Relaxed point defects in CaMgNi4 (F-43m)

Each is one defect in a periodic cell, named by the atoms that it adds and removes. Nearby atoms may have rearranged, and its site needn't be the most stable one. Unless it was free, the lattice is the bulk crystal's, which may come from another functional.

One interstitial H atom (Ca2HMg2Ni8, net moment 2.1 μB), relaxed in r2SCAN with the lattice free:
13
Lattice="-3.5085 0 3.5085 3.5085 0 3.5085 0 7.0216 0" pbc="T T T"
Ni 0.872 4.4 0.88
Mg 1.75 1.744 1.758
Ni 2.627 4.4 2.635
Ni 0.872 6.11 2.635
Ni -0.835 0.781 2.681
Ca 3.504 0.004 3.512
Ca -0.004 3.485 3.512
Ni 0.826 0.781 4.342
Ni 2.674 2.708 4.342
Ni -0.881 6.11 4.389
H 1.75 1.744 5.266
Mg 1.75 5.255 5.266
Ni 0.826 2.708 6.19
